Relaxed crystal structures

InZr2Te4 (P2/m), relaxed in PBEsol:
{"group": "P2/m", "cell": {"a": 6.76, "b": 3.901, "c": 8.444, "beta": 91.12}, "sites": [["In", "1a", 0, 0, 0], ["Zr", "1c", 0, 0, 0.5], ["Zr", "1h", 0.5, 0.5, 0.5], ["Te", "2m", 0.3295, 0, 0.2864], ["Te", "2n", 0.1725, 0.5, 0.7153]]}

KPtIn6 (P4/mmm), relaxed in r2SCAN:
{"group": "P4/mmm", "cell": {"a": 4.724, "c": 9.505}, "sites": [["K", "1a", 0, 0, 0], ["Pt", "1b", 0, 0, 0.5], ["In", "2h", 0.5, 0.5, 0.1498], ["In", "4i", 0, 0.5, 0.3402]]}

Cu10In7 (C2/m), relaxed in r2SCAN:
{"group": "C2/m", "cell": {"a": 13.801, "b": 11.847, "c": 6.697, "beta": 90.87}, "sites": [["Cu", "4e", 0.25, 0.25, 0], ["Cu", "4h", 0, 0.1107, 0.5], ["Cu", "4i", 0.0487, 0, 0.1668], ["Cu", "4i", 0.3515, 0, 0.3928], ["Cu", "8j", 0.0949, 0.3872, 0.9388], ["Cu", "8j", 0.1073, 0.11, 0.8469], ["Cu", "8j", 0.2045, 0.3865, 0.2746], ["In", "4i", 0.1665, 0, 0.4995], ["In", "4i", 0.2371, 0, 0.0665], ["In", "4i", 0.4647, 0, 0.7185], ["In", "8j", 0.0683, 0.2257, 0.1962], ["In", "8j", 0.1551, 0.2752, 0.6137]]}

InZr2Te4 (C2/m), relaxed in r2SCAN:
{"group": "I2/m", "cell": {"a": 6.975, "b": 4.015, "c": 17.005, "beta": 89.98}, "sites": [["In", "2a", 0, 0, 0], ["Zr", "4i", 0.0061, 0, 0.2515], ["Te", "4i", 0.333, 0, 0.1438], ["Te", "4i", 0.6671, 0, 0.3531]]}
